Relaxed structures: Cmcm Nb2B3(010) on Im-3m Ta(110)

3 cells of Nb2B3(010) on 4 of Ta(110), with [100] along [001]; the film is strained by −0.2% and −0.6% in the plane and +0.3% along its normal. The learned potential PET-MAD placed the film on the substrate, for up to three pairs of terminations. DFT then relaxed up to 6 Å on each side of the interface, with the rest of the substrate held and the rest of the film rigid, and the same atoms of each slab alone.

The interface (36 B, 24 Nb and 20 Ta atoms), relaxed in r2SCAN+rVV10:
80
Lattice="1.9018 2.6896 0 -7.6072 5.3791 0 0 0 43.2" pbc="T T F"
Ta -0.95 2.687 7.009
Ta -4.754 5.377 7.009
Ta -1.901 5.377 7.009
Ta -5.705 8.066 7.009
Ta 0.951 1.344 9.215
Ta -2.852 4.034 9.215
Ta 0 4.034 9.215
Ta -3.803 6.723 9.215
Ta 0 0 11.579
Ta -3.804 2.69 11.579
Ta -0.951 2.69 11.579
Ta -4.755 5.379 11.579
Ta -1.868 1.321 13.851
Ta -2.852 4.033 13.882
Ta -5.737 4.057 13.851
Ta -6.655 6.724 13.932
Ta -0.976 2.707 16.029
Ta -4.726 5.358 16.028
Ta -3.802 2.689 16.154
Ta -7.603 5.381 16.408
Nb -0.328 2.273 18.592
Nb -2.84 4.044 18.59
Nb -5.347 5.823 18.592
B -7.592 5.393 19.298
B -2.527 1.809 19.433
B -5.052 3.594 19.433
B -1.253 0.909 20.28
B -3.79 2.701 20.291
B -6.325 4.495 20.28
Nb -1.569 3.149 21.249
Nb -4.107 4.944 21.249
Nb -6.642 6.736 21.195
B -1.247 0.904 22.116
B -3.789 2.701 22.13
B -6.332 4.499 22.116
B -2.518 1.802 23.014
B -5.061 3.6 23.014
B -7.593 5.391 22.999
Nb -0.302 2.253 23.906
Nb -2.838 4.046 23.906
Nb -5.374 5.839 23.906
B -2.523 1.805 24.821
B -5.058 3.598 24.821
B -7.594 5.391 24.821
B -1.255 0.908 25.785
B -3.791 2.701 25.785
B -6.327 4.494 25.785
Nb -1.572 3.149 26.515
Nb -4.107 4.942 26.515
Nb -6.643 6.735 26.515
Nb -1.255 0.907 28.372
Nb -3.791 2.7 28.372
Nb -6.327 4.494 28.372
B -1.571 3.148 29.103
B -4.107 4.941 29.103
B -6.643 6.734 29.103
B -0.303 2.252 30.066
B -2.838 4.046 30.066
B -5.374 5.839 30.066
Nb -2.521 1.805 30.98
Nb -5.056 3.598 30.98
Nb -7.592 5.391 30.98
B -0.304 2.252 31.857
B -2.84 4.045 31.857
B -5.375 5.838 31.857
B -1.572 3.149 32.755
B -4.108 4.942 32.755
B -6.644 6.735 32.755
Nb -1.253 0.908 33.638
Nb -3.789 2.701 33.638
Nb -6.325 4.494 33.638
B -1.572 3.147 34.557
B -4.107 4.94 34.557
B -6.643 6.733 34.557
B -0.304 2.25 35.499
B -2.839 4.043 35.499
B -5.375 5.836 35.499
Nb -2.522 1.803 36.201
Nb -5.057 3.596 36.201
Nb -7.593 5.389 36.201

The strained slab of Cmcm Nb2B3(010) alone (36 B and 24 Nb atoms), relaxed in r2SCAN+rVV10:
60
Lattice="1.9018 2.6896 0 -7.6072 5.3791 0 0 0 30.72" pbc="T T F"
Nb -0.3 2.252 6.565
Nb -2.836 4.045 6.565
Nb -5.372 5.838 6.565
B -2.519 1.804 7.274
B -5.055 3.597 7.274
B -7.59 5.39 7.274
B -1.251 0.907 8.175
B -3.787 2.7 8.175
B -6.323 4.493 8.175
Nb -1.568 3.148 9.135
Nb -4.104 4.941 9.135
Nb -6.64 6.734 9.135
B -1.251 0.907 10.034
B -3.787 2.7 10.034
B -6.323 4.493 10.034
B -2.519 1.804 10.921
B -5.055 3.597 10.921
B -7.59 5.39 10.921
Nb -0.3 2.252 11.823
Nb -2.836 4.045 11.823
Nb -5.371 5.838 11.823
B -2.52 1.803 12.738
B -5.056 3.596 12.738
B -7.592 5.389 12.738
B -1.253 0.907 13.702
B -3.788 2.7 13.702
B -6.324 4.493 13.702
Nb -1.569 3.148 14.432
Nb -4.105 4.941 14.432
Nb -6.641 6.734 14.432
Nb -1.253 0.906 16.289
Nb -3.788 2.699 16.289
Nb -6.324 4.492 16.289
B -1.569 3.147 17.02
B -4.105 4.94 17.02
B -6.64 6.733 17.02
B -0.3 2.251 17.984
B -2.836 4.044 17.984
B -5.372 5.837 17.984
Nb -2.518 1.804 18.898
Nb -5.054 3.597 18.898
Nb -7.59 5.39 18.898
B -0.301 2.251 19.774
B -2.837 4.044 19.774
B -5.373 5.837 19.774
B -1.57 3.147 20.672
B -4.106 4.94 20.672
B -6.641 6.733 20.672
Nb -1.251 0.906 21.555
Nb -3.787 2.699 21.555
Nb -6.323 4.492 21.555
B -1.569 3.146 22.475
B -4.105 4.939 22.475
B -6.641 6.732 22.475
B -0.301 2.248 23.417
B -2.837 4.041 23.417
B -5.373 5.834 23.417
Nb -2.519 1.802 24.118
Nb -5.055 3.595 24.118
Nb -7.591 5.388 24.118
